Relaxed point defects in Ca2Ta2O7 (Fd-3m)

Each is one defect in a periodic cell, named by the atoms that it adds and removes. Nearby atoms may have rearranged, and its site needn't be the most stable one. Unless it was free, the lattice is the bulk crystal's, which may come from another functional.

One interstitial Fe atom (Ca16FeO56Ta16, charge +4, atomic moments summing to 3.9 μB), loosely relaxed in r2SCAN:
89
Lattice="0 10.4317 0 -10.4317 0 0 0 0 10.4317" pbc="T T T"
Ta -2.679 2.686 0.069
O -6.45 9.046 0.685
O -1.345 3.965 0.755
O -7.108 6.417 1.22
O -5.993 1.196 1.328
O -9.158 1.295 1.303
O -1.959 1.349 1.348
O -9.149 4.466 1.315
O -0.666 6.543 1.322
O -9.058 8.529 1.313
O -3.88 9.676 1.273
O -4.011 3.362 1.396
O -4.044 6.292 1.433
O -6.49 3.878 1.915
O -1.25 9.136 1.865
Fe -4.978 5.038 2.365
Ca -0.009 2.544 2.635
Ta -7.922 5.197 2.601
Ta -10.356 7.874 2.612
Ca -5.227 8.047 2.624
Ca -7.889 10.41 2.639
Ta -2.553 10.389 2.582
Ta -5.274 2.32 2.663
Ca -2.173 5.303 2.657
O -9.035 6.57 3.35
O -3.936 1.199 3.386
O -6.307 5.86 3.699
O -3.291 9.048 3.843
O -1.323 0.69 3.922
O -8.511 3.938 3.942
O -4.52 3.881 3.876
O -1.22 7.107 3.917
O -9.706 9.167 3.915
O -6.538 9.166 3.935
O -6.569 1.854 3.959
O -1.213 3.875 3.971
O -9.174 1.335 4.533
O -3.828 6.42 4.499
Ca -2.595 2.587 5.228
Ta -2.593 7.787 5.177
Ta -0.033 0 5.252
Ta -7.899 2.606 5.291
Ca -10.422 5.184 5.311
Ta -5.207 5.197 5.313
Ca -7.857 7.916 5.251
Ca -5.243 10.409 5.281
O -6.547 3.935 5.901
O -1.312 9.111 5.929
O -5.958 6.569 6.426
O -3.923 1.296 6.54
O -3.921 4.466 6.538
O -1.885 6.507 6.526
O -9.152 6.554 6.538
O -3.92 8.53 6.452
O -9.14 9.721 6.531
O -7.145 1.334 6.566
O -0.745 1.291 6.561
O -9.17 3.334 6.563
O -1.323 3.907 7.14
O -6.523 9.165 7.098
Ta -5.221 7.872 7.748
Ca -5.242 2.544 7.832
Ca -7.918 5.181 7.815
Ta -2.584 5.229 7.823
Ca -0.003 7.852 7.825
Ca -2.596 10.431 7.814
Ta -7.859 -0.001 7.857
Ta -0.062 2.577 7.886
O -3.931 6.541 8.488
O -9.169 1.29 8.569
O -6.579 3.872 9.039
O -6.524 7.105 9.044
O -6.529 0.687 9.147
O -9.749 3.907 9.149
O -8.534 9.109 9.135
O -4.472 9.132 9.075
O -1.311 9.108 9.147
O -1.368 1.943 9.191
O -3.36 3.963 9.165
O -1.342 5.95 9.166
O -9.133 6.506 9.71
O -3.955 1.346 9.782
Ca -5.265 5.297 9.991
Ca -10.424 -0.001 10.418
Ca -7.833 2.588 10.413
Ta -0.001 5.229 10.409
Ta -7.784 7.786 10.418
Ca -2.585 7.816 10.41
Ta -5.189 10.387 10.376

One interstitial Fe atom (Ca16FeO56Ta16, atomic moments summing to 2.1 μB), loosely relaxed in r2SCAN:
89
Lattice="0 10.4317 0 -10.4317 0 0 0 0 10.4317" pbc="T T T"
Ta -5.212 0.017 0.002
Ta -2.617 2.616 0.01
Ta -10.412 5.218 0.003
Ta -7.817 7.816 0.007
Ca -2.62 7.808 0.014
Ca -0.018 10.414 0.014
O -1.297 3.899 0.716
O -6.531 9.132 0.715
O -9.119 1.313 1.255
O -5.911 1.281 1.315
O -1.884 1.272 1.284
O -3.895 3.232 1.297
O -9.146 4.519 1.312
O -7.197 6.53 1.286
O -0.755 6.52 1.303
O -9.156 8.547 1.284
O -3.909 9.673 1.3
O -4.154 6.276 1.547
O -6.504 3.923 1.618
O -1.327 9.101 1.915
Ca -7.834 0.045 2.584
Ta -2.61 0.016 2.603
Ca -10.385 2.598 2.585
Ta -5.253 2.624 2.646
Ta -7.799 5.179 2.643
Ca -2.379 5.195 2.625
Ta -10.411 7.819 2.605
Ca -5.235 8.05 2.626
Fe -5.293 5.132 2.689
O -3.924 1.278 3.304
O -9.145 6.509 3.302
O -1.303 0.7 3.909
O -6.529 1.922 3.919
O -8.508 3.904 3.917
O -4.23 3.92 3.904
O -1.192 3.891 3.932
O -6.504 6.204 3.897
O -1.296 7.106 3.924
O -9.729 9.128 3.909
O -3.322 9.129 3.921
O -6.539 9.24 3.931
O -9.13 1.303 4.485
O -3.896 6.529 4.59
Ca -5.193 0.045 5.226
Ca -2.545 2.609 5.212
Ca -10.387 5.239 5.225
Ta -5.253 5.178 5.197
Ta -2.616 7.813 5.208
Ca -7.819 7.886 5.211
Ta -0.018 10.413 5.22
Ta -7.865 2.57 5.253
O -6.531 3.906 5.899
O -1.295 9.134 5.946
O -7.096 1.304 6.52
O -3.865 1.312 6.512
O -0.687 1.32 6.502
O -9.131 3.337 6.518
O -3.926 4.521 6.544
O -5.912 6.51 6.538
O -1.884 6.538 6.55
O -9.12 6.569 6.51
O -3.892 8.546 6.547
O -9.11 9.746 6.501
O -1.305 3.913 7.122
O -6.516 9.13 7.121
Ca -5.193 2.599 7.779
Ta -0.019 2.602 7.841
Ca -7.836 5.238 7.775
Ta -2.611 5.219 7.807
Ta -5.212 7.821 7.803
Ca -0.019 7.812 7.841
Ta -7.828 10.415 7.84
Ca -2.621 10.414 7.841
O -9.11 1.322 8.509
O -3.91 6.523 8.582
O -6.541 3.894 9.013
O -6.516 0.702 9.126
O -1.296 1.877 9.12
O -9.73 3.915 9.125
O -3.324 3.901 9.125
O -6.532 7.109 9.12
O -8.554 9.136 9.118
O -4.522 9.105 9.149
O -1.329 5.908 9.153
O -1.353 9.08 9.177
O -3.894 1.276 9.709
O -9.157 6.539 9.706
Ca -5.24 5.202 10.204
Ca -7.82 2.612 10.367

One interstitial Fe atom (Ca16FeO56Ta16, charge -2), loosely relaxed in r2SCAN:
89
Lattice="0 10.4317 0 -10.4317 0 0 0 0 10.4317" pbc="T T T"
Ta -5.216 0.026 0.018
Ta -10.402 5.216 0.016
Ca -2.653 7.777 0.046
Ca -0.031 10.398 0.029
O -1.287 3.875 0.707
O -6.556 9.143 0.709
O -1.856 1.234 1.262
O -9.119 1.309 1.254
O -5.933 1.282 1.3
O -3.86 3.139 1.263
O -9.146 4.495 1.295
O -0.764 6.508 1.314
O -7.292 6.562 1.251
O -9.195 8.571 1.263
O -3.922 9.666 1.315
O -4.151 6.281 1.544
O -6.509 3.917 1.551
O -1.351 9.079 1.941
Ta -2.624 0.028 2.607
Ca -7.799 0.067 2.585
Ca -10.36 2.63 2.584
Ta -5.241 2.693 2.636
Ta -7.736 5.19 2.631
Ca -2.485 5.17 2.638
Ta -10.404 7.804 2.608
Ca -5.247 7.948 2.652
Fe -5.461 4.971 2.853
O -3.904 1.283 3.328
O -9.147 6.524 3.324
O -1.288 0.703 3.898
O -6.521 1.857 3.916
O -8.573 3.907 3.911
O -4.159 3.919 3.905
O -1.196 3.895 3.925
O -6.513 6.27 3.903
O -1.287 7.115 3.949
O -9.727 9.14 3.899
O -3.314 9.143 3.947
O -6.533 9.235 3.928
O -9.113 1.316 4.493
O -3.867 6.569 4.685
Ta -5.241 5.191 5.128
Ta -10.419 0.01 5.202
Ca -5.192 0.07 5.193
Ta -7.801 2.633 5.192
Ca -2.549 2.615 5.204
Ca -10.364 5.239 5.19
Ta -2.584 7.846 5.232
Ca -7.812 7.881 5.205
O -6.524 3.912 5.964
O -1.268 9.161 5.978
O -7.101 1.319 6.507
O -3.863 1.312 6.514
O -0.677 1.34 6.481
O -9.116 3.331 6.503
O -3.908 4.498 6.54
O -5.936 6.528 6.537
O -9.122 6.569 6.51
O -9.09 9.754 6.483
O -1.859 6.559 6.588
O -3.871 8.575 6.587
O -1.291 3.924 7.118
O -6.505 9.144 7.119
Ta -7.81 0.012 7.812
Ta -10.422 2.619 7.811
Ca -5.192 2.634 7.755
Ca -7.802 5.239 7.753
Ta -2.627 5.215 7.795
Ta -5.215 7.806 7.793
Ca -0.032 7.797 7.853
Ca -2.638 10.399 7.856
O -9.09 1.342 8.5
O -3.923 6.509 8.589
O -6.535 3.899 9.019
O -6.507 0.705 9.115
O -1.269 1.846 9.092
O -9.727 3.926 9.11
O -3.317 3.875 9.112
O -6.556 7.117 9.109
O -8.585 9.163 9.092
O -1.353 5.881 9.175
O -4.549 9.08 9.174
O -1.373 9.058 9.196
O -3.873 1.236 9.683
O -9.196 6.56 9.679
Ca -5.261 5.187 10.308
Ca -7.815 2.618 10.371
Ta -2.586 2.591 10.409
Ta -7.84 7.847 10.408

One interstitial Fe atom (Ca16FeO56Ta16, charge -1, atomic moments summing to 2.9 μB), loosely relaxed in r2SCAN:
89
Lattice="0 10.4317 0 -10.4317 0 0 0 0 10.4317" pbc="T T T"
Ta -5.224 0.034 0.012
Ta -2.626 2.62 0.018
Ta -10.397 5.207 0.012
Ta -7.81 7.805 0.018
Ca -2.617 7.813 0.008
Ca -0.008 10.423 0.014
O -1.303 3.911 0.729
O -6.52 9.127 0.729
O -9.123 1.309 1.285
O -5.915 1.308 1.314
O -1.886 1.278 1.282
O -3.917 3.233 1.307
O -9.123 4.517 1.315
O -7.197 6.514 1.307
O -0.74 6.526 1.297
O -9.152 8.545 1.282
O -3.905 9.691 1.297
O -4.101 6.331 1.49
O -6.501 3.93 1.587
O -1.321 9.11 1.938
Ca -7.841 0.028 2.617
Ta -2.619 0.035 2.616
Ca -10.403 2.59 2.618
Fe -5.229 5.201 2.619
Ca -2.353 5.206 2.618
Ta -10.395 7.812 2.616
Ca -5.226 8.077 2.619
Ta -5.303 2.677 2.695
Ta -7.753 5.128 2.695
O -3.922 1.309 3.306
O -9.122 6.509 3.306
O -1.295 0.717 3.905
O -6.525 1.728 3.916
O -8.703 3.907 3.917
O -4.195 3.932 3.891
O -1.231 3.887 3.939
O -6.499 6.236 3.891
O -1.302 7.094 3.912
O -9.714 9.136 3.905
O -3.336 9.128 3.912
O -6.545 9.201 3.939
O -9.111 1.32 4.517
O -3.916 6.515 4.588
Ta -7.756 2.675 5.147
Ta -5.303 5.128 5.143
Ta -10.418 0.013 5.213
Ca -5.224 0.029 5.234
Ca -2.57 2.607 5.215
Ca -10.401 5.207 5.234
Ta -2.625 7.805 5.202
Ca -7.824 7.861 5.215
O -1.296 9.135 5.903
O -6.524 3.907 6.094
O -7.126 1.32 6.503
O -3.892 1.309 6.516
O -0.706 1.306 6.516
O -9.111 3.305 6.504
O -3.922 4.517 6.514
O -9.124 6.54 6.516
O -5.914 6.509 6.514
O -1.885 6.54 6.544
O -3.891 8.545 6.544
O -9.124 9.725 6.516
O -1.296 3.917 7.106
O -6.513 9.136 7.106
Ta -7.821 0.013 7.81
Ta -10.417 2.61 7.809
Ca -5.227 2.589 7.793
Ca -7.842 5.205 7.792
Ta -2.62 5.207 7.788
Ta -5.224 7.811 7.787
Ca -0.012 7.809 7.835
Ca -2.622 10.421 7.834
O -9.126 1.305 8.529
O -3.905 6.526 8.564
O -6.513 0.716 9.119
O -1.297 1.92 9.119
O -9.715 3.917 9.12
O -6.546 3.886 9.054
O -3.337 3.91 9.125
O -1.32 5.886 9.144
O -6.52 7.094 9.125
O -8.511 9.134 9.119
O -4.545 9.11 9.145
O -1.343 9.089 9.169
O -3.891 1.278 9.709
O -9.152 6.539 9.709
Ca -5.226 5.205 10.176
Ca -7.824 2.607 10.393

One interstitial Fe atom (Ca16FeO56Ta16, charge +1, atomic moments summing to 2.9 μB), loosely relaxed in r2SCAN:
89
Lattice="0 10.4317 0 -10.4317 0 0 0 0 10.4317" pbc="T T T"
Ta -7.802 7.834 0.002
O -1.313 3.945 0.699
O -6.503 9.136 0.707
O -9.129 1.312 1.283
O -5.926 1.283 1.3
O -1.891 1.319 1.293
O -3.913 3.283 1.296
O -9.17 4.513 1.302
O -7.17 6.537 1.316
O -0.733 6.547 1.281
O -9.13 8.552 1.296
O -3.899 9.719 1.288
O -4.099 6.354 1.483
O -6.565 3.885 1.852
O -1.316 9.133 1.876
Ca -7.854 0.032 2.611
Ta -2.586 0.03 2.593
Ca -10.407 2.589 2.613
Ta -5.214 2.565 2.601
Ta -7.898 5.225 2.611
Ca -2.336 5.241 2.575
Fe -5.218 5.253 2.599
Ta -10.425 7.86 2.589
Ca -5.191 8.123 2.581
O -3.911 1.285 3.314
O -9.182 6.522 3.318
O -1.296 0.713 3.903
O -6.523 1.919 3.912
O -8.532 3.908 3.914
O -4.461 3.889 3.947
O -1.258 3.903 3.926
O -1.325 7.131 3.882
O -9.734 9.139 3.906
O -3.319 9.139 3.891
O -6.542 9.187 3.93
O -6.579 5.974 3.966
O -9.128 1.304 4.499
O -3.929 6.541 4.555
Ca -5.224 0.033 5.242
Ta -0.006 0.003 5.222
Ta -7.831 2.601 5.22
Ca -2.593 2.615 5.22
Ca -10.412 5.22 5.239
Ta -2.612 7.837 5.19
Ca -7.834 7.851 5.22
Ta -5.221 5.227 5.28
O -6.524 3.909 5.916
O -1.307 9.141 5.922
O -7.112 1.304 6.517
O -3.895 1.312 6.517
O -0.707 1.319 6.511
O -9.129 3.329 6.518
O -9.131 6.545 6.518
O -1.894 6.536 6.508
O -3.908 8.553 6.518
O -9.127 9.731 6.515
O -3.913 4.514 6.553
O -5.929 6.522 6.568
O -1.296 3.928 7.115
O -6.518 9.139 7.122
Ta -7.836 0.002 7.827
Ca -2.597 0.012 7.817
Ca -5.226 2.588 7.793
Ta -0.001 2.611 7.821
Ca -7.851 5.22 7.799
Ta -2.583 5.24 7.804
Ca 0 7.842 7.82
Ta -5.202 7.859 7.812
O -9.124 1.318 8.527
O -3.894 6.545 8.551
O -6.515 0.712 9.116
O -1.302 1.909 9.12
O -9.729 3.927 9.117
O -6.538 3.901 9.075
O -3.312 3.943 9.129
O -1.305 5.955 9.124
O -6.495 7.128 9.143
O -8.534 9.139 9.127
O -4.489 9.13 9.137
O -1.332 9.111 9.152
O -3.905 1.317 9.709
O -9.121 6.536 9.714
Ca -5.184 5.238 10.151
Ca -10.429 0.011 10.417
Ta -5.205 0.028 10.406
Ca -7.832 2.615 10.413
Ta -2.603 2.636 10.422
Ta -10.418 5.241 10.403
Ca -2.6 7.85 10.418

One interstitial Fe atom (Ca16FeO56Ta16, charge +3, atomic moments summing to 4.8 μB), loosely relaxed in r2SCAN:
89
Lattice="0 10.4317 0 -10.4317 0 0 0 0 10.4317" pbc="T T T"
Ta -2.64 2.674 0.014
Ta -7.757 7.791 0.038
O -1.329 3.974 0.702
O -6.471 9.12 0.714
O -9.132 1.312 1.285
O -5.962 1.299 1.293
O -1.914 1.361 1.316
O -3.963 3.336 1.308
O -9.16 4.48 1.296
O -7.084 6.479 1.344
O -0.698 6.547 1.287
O -9.087 8.516 1.321
O -3.898 9.763 1.294
O -4.093 6.366 1.462
O -6.472 3.986 1.923
O -1.294 9.159 1.859
Fe -5.179 5.355 2.47
Ca -7.903 0.022 2.632
Ta -2.556 0.039 2.59
Ca -10.429 2.539 2.629
Ta -5.235 2.459 2.617
Ta -8.022 5.198 2.633
Ca -2.252 5.229 2.608
Ta -10.429 7.887 2.585
Ca -5.199 8.235 2.618
O -3.892 1.325 3.35
O -9.156 6.538 3.353
O -4.546 4.033 3.797
O -6.467 5.913 3.839
O -1.29 0.717 3.909
O -6.527 1.923 3.926
O -8.534 3.904 3.93
O -1.241 3.889 3.944
O -1.325 7.132 3.86
O -9.733 9.143 3.909
O -3.316 9.146 3.87
O -6.556 9.214 3.951
O -9.134 1.297 4.515
O -3.956 6.522 4.494
Ca -2.554 2.586 5.246
Ta -2.636 7.819 5.159
Ca -7.844 7.87 5.236
Ta -0.022 10.413 5.245
Ca -5.24 0.021 5.299
Ta -7.862 2.562 5.272
Ca -10.428 5.204 5.294
Ta -5.231 5.217 5.369
O -6.527 3.909 5.905
O -1.323 9.123 5.903
O -7.116 1.296 6.539
O -3.891 1.31 6.52
O -0.718 1.302 6.53
O -9.133 3.318 6.538
O -3.891 4.482 6.504
O -9.132 6.547 6.521
O -5.96 6.542 6.526
O -1.913 6.516 6.472
O -3.926 8.535 6.487
O -9.14 9.716 6.537
O -1.29 3.923 7.115
O -6.519 9.142 7.123
Ca -2.576 0.025 7.806
Ca -5.238 2.529 7.812
Ca -7.904 5.2 7.81
Ta -2.556 5.242 7.792
Ca -10.413 7.86 7.815
Ta -5.198 7.881 7.807
Ta -0.023 2.587 7.853
Ta -7.853 10.402 7.862
O -9.14 1.295 8.549
O -3.899 6.537 8.496
O -6.557 3.88 9.047
O -6.519 0.708 9.123
O -1.325 1.93 9.142
O -9.735 3.922 9.123
O -3.318 3.961 9.116
O -1.297 5.974 9.106
O -6.474 7.117 9.137
O -4.471 9.135 9.127
O -1.318 9.123 9.142
O -8.501 9.107 9.155
O -3.927 1.343 9.729
O -9.09 6.511 9.746
Ca -5.201 5.217 10.023
Ca -10.415 0.02 10.405
Ta -5.198 0.02 10.384
Ca -7.844 2.596 10.394
Ta -0.001 5.248 10.378
Ca -2.573 7.878 10.386
